Relaxed surfaces of CaNi3 (R-3m)

Miller indices refer to the conventional cell with roughly a = 5.0 Å, c = 24.1 Å. A slab's termination, or an adsorbate's site, needn't be the most stable one. Unless it was free, the lattice is the bulk crystal's, which may come from another functional.

A (0001) slab (6 Ca and 18 Ni atoms, net moment 7.8 μB), relaxed in RPBE:
24
Lattice="5.071 0 0 0 8.7832 0 0 0 23.2099" pbc="T T F"
Ni 0 0.004 7.741
Ca 2.535 1.557 7.995
Ca 0 5.796 8.061
Ni 0 1.5 9.606
Ni 1.278 8.038 9.601
Ni 3.793 8.038 9.601
Ni 1.27 3.674 9.688
Ni 3.801 3.674 9.688
Ni 2.535 5.832 9.674
Ni 0 0.02 11.597
Ca 2.535 1.464 11.605
Ni 0 2.908 11.613
Ni 2.535 4.38 11.644
Ca 0 5.855 11.605
Ni 2.535 7.331 11.566
Ni 2.535 5.878 13.536
Ni 1.27 8.037 13.522
Ni 3.801 8.037 13.522
Ni 0 1.428 13.604
Ni 1.278 3.673 13.609
Ni 3.793 3.673 13.609
Ca 0 5.915 15.148
Ca 2.535 1.371 15.215
Ni 0 2.924 15.469

A (0001) slab with H added as an adsorbate (6 Ca, 1 H and 18 Ni atoms, net moment 7.3 μB), relaxed in RPBE with the first 15 atoms held:
25
Lattice="5.071 0 0 0 8.7832 0 0 0 23.2099" pbc="T T F"
Ni 0 0.004 6.491
Ca 2.535 1.557 6.745
Ca 0 5.796 6.811
Ni 0 1.5 8.356
Ni 1.27 3.674 8.438
Ni 3.801 3.674 8.438
Ni 2.535 5.832 8.424
Ni 1.278 8.038 8.351
Ni 3.793 8.038 8.351
Ni 0 0.02 10.347
Ni 2.535 7.331 10.316
Ca 2.535 1.464 10.355
Ni 0 2.908 10.363
Ni 2.535 4.38 10.394
Ca 0 5.855 10.355
Ni 0 1.427 12.326
Ni 1.266 3.673 12.347
Ni 3.805 3.673 12.347
Ni 2.535 5.874 12.296
Ni 1.275 8.048 12.281
Ni 3.796 8.048 12.281
Ca 0 5.865 13.895
Ca 2.535 1.457 14.105
Ni 0 2.816 14.228
H 0 2.058 15.578

A (0001) slab with H added as an adsorbate (6 Ca, 1 H and 18 Ni atoms, net moment 7.4 μB), relaxed in RPBE with the first 15 atoms held:
25
Lattice="5.071 0 0 0 8.7832 0 0 0 23.2099" pbc="T T F"
Ni 0 0.004 6.491
Ca 2.535 1.557 6.745
Ca 0 5.796 6.811
Ni 0 1.5 8.356
Ni 1.27 3.674 8.438
Ni 3.801 3.674 8.438
Ni 2.535 5.832 8.424
Ni 1.278 8.038 8.351
Ni 3.793 8.038 8.351
Ni 0 0.02 10.347
Ni 2.535 7.331 10.316
Ca 2.535 1.464 10.355
Ni 0 2.908 10.363
Ni 2.535 4.38 10.394
Ca 0 5.855 10.355
Ni 0 1.435 12.35
Ni 2.536 5.865 12.306
Ni 1.26 8.044 12.293
Ni 3.811 8.044 12.293
Ni 1.277 3.668 12.354
Ni 3.794 3.668 12.354
H 2.533 7.34 13.251
Ca 0.001 5.881 13.877
Ca 2.535 1.414 13.953
Ni 0 2.928 14.222
